Relaxed crystal structures

ScHf5N4 (C2/m), relaxed in r2SCAN:
{"group": "C2/m", "cell": {"a": 13.618, "b": 3.229, "c": 6.505, "beta": 104.32}, "sites": [["Sc", "2a", 0, 0, 0], ["Hf", "2c", 0, 0, 0.5], ["Hf", "4i", 0.3294, 0, 0.6784], ["Hf", "4i", 0.3377, 0, 0.1562], ["N", "4i", 0.1674, 0, 0.0823], ["N", "4i", 0.4956, 0, 0.7464]]}

ScHf (Pmma), relaxed in r2SCAN:
{"group": "Pmma", "cell": {"a": 5.068, "b": 3.227, "c": 5.665}, "sites": [["Sc", "2e", 0.25, 0, 0.3359], ["Hf", "2f", 0.25, 0.5, 0.8401]]}

Sc5Hf (P-62m), no spin, relaxed in r2SCAN:
{"group": "P-62m", "cell": {"a": 5.72, "c": 5.121}, "sites": [["Hf", "1a", 0, 0, 0], ["Sc", "2c", "1/3", "2/3", 0], ["Sc", "3g", 0.3239, 0, 0.5]]}

Sc5N4 (C2/m), relaxed in r2SCAN:
{"group": "C2/m", "cell": {"a": 5.532, "b": 15.966, "c": 5.531, "beta": 109.37}, "sites": [["Sc", "4i", 0.2614, 0, 0.2615], ["Sc", "8j", 0.2598, 0.2053, 0.2545], ["Sc", "8j", 0.2418, 0.401, 0.2583], ["N", "2b", 0, 0.5, 0], ["N", "4g", 0, 0.2996, 0], ["N", "2c", 0, 0, 0.5], ["N", "4h", 0, 0.2, 0.5], ["N", "4h", 0, 0.4009, 0.5]]}

Sc5N4 (C2/m), relaxed in PBEsol:
{"group": "C2/m", "cell": {"a": 5.493, "b": 15.842, "c": 5.492, "beta": 109.39}, "sites": [["Sc", "4i", 0.2613, 0, 0.2614], ["Sc", "8j", 0.2595, 0.2051, 0.2544], ["Sc", "8j", 0.2417, 0.4009, 0.2582], ["N", "2b", 0, 0.5, 0], ["N", "4g", 0, 0.2997, 0], ["N", "2c", 0, 0, 0.5], ["N", "4h", 0, 0.2, 0.5], ["N", "4h", 0, 0.4011, 0.5]]}
